Relaxed structures: Pmn21 Cu2ZnSiS4(010) on Pbam PbZrO3(011)

2 cells of Cu2ZnSiS4(010) on 1 of PbZrO3(011), with [001] along [100]; the film is strained by −1.4% and −3.6% in the plane and +2.3% along its normal. The learned potential PET-MAD placed the film on the substrate, for up to three pairs of terminations. DFT then relaxed up to 6 Å on each side of the interface, with the rest of the substrate held and the rest of the film rigid, and the same atoms of each slab alone.

The interface (24 Cu, 72 O, 24 Pb, 48 S, 12 Si, 12 Zn and 24 Zr atoms), relaxed in r2SCAN+rVV10:
216
Lattice="5.8805 0 0 0 14.369 0 0 0 53.76" pbc="T T F"
O 1.962 10.779 6.756
O 0.887 3.33 7.067
Pb 0.787 1.227 7.5
Pb 1.995 8.685 7.495
O 4.571 1.221 8.173
Zr 1.446 4.715 8.32
Zr 1.52 11.809 8.321
O 3.116 5.752 8.372
O 4.006 8.548 8.408
O 5.697 12.729 8.75
O 0.09 5.978 8.905
O 2.853 13.033 9.069
O 1.382 10.15 9.454
Zr 4.314 6.905 9.596
Zr 4.43 14.151 9.617
Pb 4.3 3.116 9.682
O 1.877 3.508 9.862
Pb 4.558 10.308 9.867
O 0.413 0.813 10.264
O 3.366 1.279 10.702
O 2.672 7.774 10.801
O 5.533 8.262 10.822
O 4.085 5.456 11.222
Zr 1.476 2.117 11.382
Zr 1.469 9.303 11.417
Pb 1.73 5.789 11.53
Pb 1.137 13.052 11.484
O 4.64 13.194 11.576
O 3.015 10.55 12.037
O 0.057 10.751 12.014
O 5.811 3.183 12.255
O 2.872 3.146 12.658
O 1.622 0.632 12.86
Pb 4.129 0.967 13.093
Zr 4.46 4.531 13.077
Pb 4.649 8.094 13.053
Zr 4.36 11.719 13.072
O 1.176 8.431 13.287
O 2.759 5.789 13.627
O 5.699 6.011 13.781
O 0.182 12.675 14.058
O 3.122 12.897 14.212
O 4.705 10.255 14.553
Pb 1.752 3.35 14.746
Zr 1.52 6.967 14.767
Pb 1.231 10.592 14.786
Zr 1.42 14.155 14.762
O 4.259 3.685 14.979
O 2.94 1.213 15.282
O 0 1.095 15.452
O 2.94 8.07 15.753
O 0 7.952 15.923
O 1.319 5.481 16.226
Zr 4.46 2.199 16.437
Zr 4.36 9.38 16.442
Pb 4.172 12.943 16.418
Pb 4.692 5.816 16.458
O 1.764 13.28 16.652
O 0.182 10.638 16.992
O 3.122 10.86 17.147
O 2.759 3.154 17.423
O 5.699 3.377 17.578
O 4.116 0.735 17.918
Zr 1.52 4.634 18.128
Pb 1.189 8.198 18.112
Zr 1.42 11.816 18.133
Pb 1.709 1.071 18.152
O 4.562 8.533 18.344
O 0 6.062 18.647
O 2.94 5.944 18.817
O 0 12.919 19.118
O 2.94 12.801 19.288
O 1.622 10.33 19.591
Pb 4.649 3.423 19.784
Zr 4.36 7.048 19.803
Pb 4.129 10.665 19.823
Zr 4.46 14.229 19.808
O 1.176 3.759 20.017
O 2.759 1.118 20.358
O 5.699 1.34 20.512
O 0.182 8.003 20.789
O 3.122 8.225 20.943
O 4.705 5.584 21.283
Zr 1.52 2.295 21.498
Pb 1.231 5.92 21.517
Zr 1.42 9.483 21.493
Pb 1.752 13.047 21.477
O 4.248 13.399 21.693
O 3.007 10.873 21.944
O 0.086 10.839 22.322
O 5.825 3.287 22.542
O 2.831 3.496 22.554
O 1.264 0.861 23.03
Pb 4.738 0.946 23.083
Zr 4.404 4.708 23.145
Pb 4.135 8.234 23.064
Zr 4.419 11.908 23.199
O 1.786 8.549 23.347
O 0.324 5.783 23.765
O 3.211 6.246 23.76
O 2.555 12.759 23.895
O 5.518 13.272 24.163
Pb 1.323 3.689 24.686
O 4.097 10.554 24.784
Pb 1.589 10.902 24.858
Zr 1.536 7.104 24.951
Zr 1.44 14.229 24.954
O 4.507 3.815 25.085
O 2.988 1.019 25.579
O 5.868 8.126 25.769
O 0.135 1.208 25.871
O 1.903 5.46 26.109
O 2.866 8.201 26.113
Zr 4.37 2.214 26.271
Zr 4.438 9.324 26.328
O 1.192 12.719 26.328
Pb 3.925 5.513 26.991
Pb 5.106 12.915 27.3
O 4.674 10.752 27.693
O 4 3.385 27.784
S 1.382 6.302 29.249
S 1.484 9.755 29.224
S 1.271 2.548 29.275
Cu 3.709 10 29.27
S 1.326 13.504 29.369
Cu 3.476 2.725 29.572
Cu 3.466 6.295 29.964
Cu 3.441 13.381 29.953
Si 0.842 8.06 30.339
S 4.574 8.166 30.306
Si 0.7 0.893 30.449
S 4.439 0.915 30.422
Zn 0.822 4.43 30.55
Zn 0.871 11.529 30.579
S 4.374 4.444 30.774
S 4.42 11.592 30.787
S 1.446 8.052 32.401
S 1.366 0.877 32.481
Zn 3.748 8.076 32.497
Zn 3.663 0.883 32.602
S 1.56 4.477 32.744
Si 3.68 4.484 32.775
S 1.582 11.633 32.764
Si 3.702 11.634 32.784
Cu 0.7 2.645 33.743
Cu 0.718 6.337 33.722
Cu 0.733 9.763 33.724
Cu 0.705 13.472 33.736
S 4.349 2.748 33.822
S 4.361 6.224 33.808
S 4.379 9.901 33.82
S 4.354 13.378 33.824
S 1.408 2.587 35.912
S 1.409 6.346 35.91
S 1.408 9.771 35.912
S 1.409 13.53 35.91
Cu 3.639 2.709 35.97
Cu 3.643 6.221 35.97
Cu 3.639 9.894 35.97
Cu 3.643 13.405 35.97
Si 0.739 0.873 36.995
S 4.502 0.874 36.964
Si 0.739 8.058 36.995
S 4.502 8.058 36.964
Zn 0.761 4.467 37.128
Zn 0.761 11.651 37.128
S 4.345 4.465 37.225
S 4.345 11.65 37.225
S 1.404 0.872 39.019
S 1.404 8.057 39.019
Zn 3.701 0.873 39.118
Zn 3.701 8.058 39.118
Si 3.679 4.465 39.248
Si 3.679 11.65 39.248
S 1.562 4.465 39.281
S 1.562 11.649 39.281
Cu 0.702 2.628 40.276
S 4.348 2.755 40.334
S 4.348 6.176 40.334
Cu 0.7 6.3 40.276
Cu 0.702 9.813 40.276
S 4.348 9.939 40.334
S 4.348 13.361 40.334
Cu 0.7 13.485 40.276
S 1.432 2.61 42.413
S 1.433 6.327 42.411
S 1.432 9.795 42.413
S 1.433 13.511 42.411
Cu 3.67 2.74 42.522
Cu 3.671 6.196 42.52
Cu 3.67 9.925 42.522
Cu 3.671 13.38 42.52
Si 0.762 0.875 43.451
S 4.524 0.875 43.474
Si 0.762 8.06 43.451
S 4.524 8.059 43.474
Zn 0.789 4.468 43.676
Zn 0.789 11.653 43.676
S 4.364 4.469 43.812
S 4.364 11.653 43.812
S 1.51 0.872 45.44
S 1.51 8.056 45.44
Zn 3.864 0.879 45.699
Zn 3.864 8.063 45.699
S 1.569 4.463 45.862
Si 3.707 4.467 45.87
S 1.569 11.648 45.862
Si 3.707 11.652 45.87
Cu 0.416 2.601 46.224
Cu 0.418 6.323 46.226
Cu 0.416 9.785 46.224
Cu 0.418 13.508 46.226
S 4.278 2.763 47.015
S 4.276 6.174 47.01
S 4.278 9.948 47.015
S 4.276 13.359 47.01

The strained slab of Pmn21 Cu2ZnSiS4(010) alone (24 Cu, 48 S, 12 Si and 12 Zn atoms), relaxed in r2SCAN+rVV10:
96
Lattice="5.8805 0 0 0 14.369 0 0 0 32" pbc="T T F"
S 1.324 2.591 7.123
S 1.326 6.336 7.12
S 1.324 9.775 7.122
S 1.326 13.52 7.12
Cu 3.369 2.706 7.859
Cu 3.37 6.216 7.859
Cu 3.369 9.89 7.859
Cu 3.37 13.4 7.859
Si 0.765 0.87 8.251
S 4.504 0.869 8.274
Si 0.765 8.054 8.251
S 4.504 8.054 8.274
Zn 0.868 4.465 8.422
Zn 0.868 11.648 8.422
S 4.415 4.461 8.662
S 4.414 11.645 8.662
S 1.404 0.872 10.309
S 1.404 8.057 10.309
Zn 3.703 0.872 10.451
Zn 3.703 8.056 10.451
S 1.565 4.463 10.633
S 1.565 11.648 10.633
Si 3.684 4.464 10.666
Si 3.684 11.648 10.666
Cu 0.713 2.608 11.606
Cu 0.713 6.32 11.604
Cu 0.713 9.793 11.606
Cu 0.713 13.504 11.604
S 4.361 2.73 11.706
S 4.361 6.198 11.705
S 4.361 9.915 11.706
S 4.361 13.383 11.705
S 1.398 2.584 13.789
Cu 3.629 2.706 13.848
Cu 3.632 6.218 13.848
S 1.399 6.343 13.788
S 1.398 9.768 13.789
Cu 3.629 9.891 13.848
Cu 3.632 13.402 13.848
S 1.399 13.527 13.788
S 4.492 0.871 14.841
S 4.492 8.055 14.841
Si 0.729 0.871 14.873
Si 0.729 8.055 14.873
Zn 0.751 4.464 15.006
Zn 0.751 11.648 15.006
S 4.335 4.462 15.103
S 4.335 11.647 15.103
S 1.394 0.869 16.897
S 1.394 8.054 16.897
Zn 3.691 0.87 16.996
Zn 3.691 8.055 16.996
Si 3.669 4.463 17.126
Si 3.669 11.647 17.126
S 1.552 4.462 17.159
S 1.552 11.646 17.159
Cu 0.692 2.626 18.154
S 4.338 2.752 18.212
S 4.338 6.173 18.212
Cu 0.69 6.298 18.153
Cu 0.692 9.81 18.154
S 4.338 9.936 18.212
S 4.338 13.358 18.212
Cu 0.69 13.482 18.153
S 1.422 2.607 20.291
S 1.422 6.324 20.288
S 1.422 9.792 20.291
S 1.422 13.508 20.288
Cu 3.66 2.737 20.399
Cu 3.661 6.193 20.398
Cu 3.66 9.922 20.399
Cu 3.661 13.377 20.398
Si 0.752 0.872 21.329
Si 0.752 8.057 21.329
S 4.514 0.872 21.352
S 4.514 8.056 21.352
Zn 0.779 4.465 21.554
Zn 0.779 11.65 21.554
S 4.354 4.466 21.69
S 4.354 11.65 21.69
S 1.5 0.869 23.318
S 1.5 8.053 23.318
Zn 3.854 0.876 23.577
Zn 3.854 8.061 23.577
S 1.559 4.461 23.739
Si 3.697 4.464 23.748
S 1.559 11.645 23.739
Si 3.697 11.649 23.748
Cu 0.406 2.598 24.102
Cu 0.407 6.321 24.104
Cu 0.406 9.782 24.102
Cu 0.407 13.505 24.104
S 4.268 2.76 24.893
S 4.266 6.171 24.888
S 4.268 9.945 24.893
S 4.266 13.356 24.888
